Relaxed structures from a DFT study of gaseous TiF3(NH2); name: amidotrifluorotitanium

They can include metastable forms and fragments. An ion may have rearranged or come apart. Learned potentials proposed many of the starting structures.

The neutral form of TiF3(NH2) (3 F, 2 H, 1 N and 1 Ti atoms, singlet), relaxed in ωB97X-D3(BJ):
7
pbc="F F F"
Ti 0.521 0.49 0.062
F -0.042 1.981 -0.675
F 0.839 0.793 1.771
F 1.98 -0.172 -0.656
N -0.823 -0.771 -0.137
H -1.807 -0.549 -0.203
H -0.669 -1.771 -0.162

The cation of TiF3(NH2) (3 F, 2 H, 1 N and 1 Ti atoms, charge +1, doublet), relaxed in ωB97X-D3(BJ):
7
pbc="F F F"
Ti 0.663 0.605 0.083
F -0.03 2.043 -0.53
F 0.986 0.62 1.761
F 1.937 -0.016 -0.871
N -0.895 -0.821 -0.113
H -1.645 -0.782 -0.812
H -1.015 -1.648 0.482

The anion of TiF3(NH2) (3 F, 2 H, 1 N and 1 Ti atoms, charge -1, doublet), relaxed in ωB97X-D3(BJ):
7
pbc="F F F"
Ti 0.693 0.333 0.023
F 0.434 1.96 -0.897
F 1.166 0.674 1.8
F 1.905 -0.648 -1.015
N -1.045 -0.601 0.026
H -1.922 -0.154 -0.209
H -1.231 -1.564 0.273
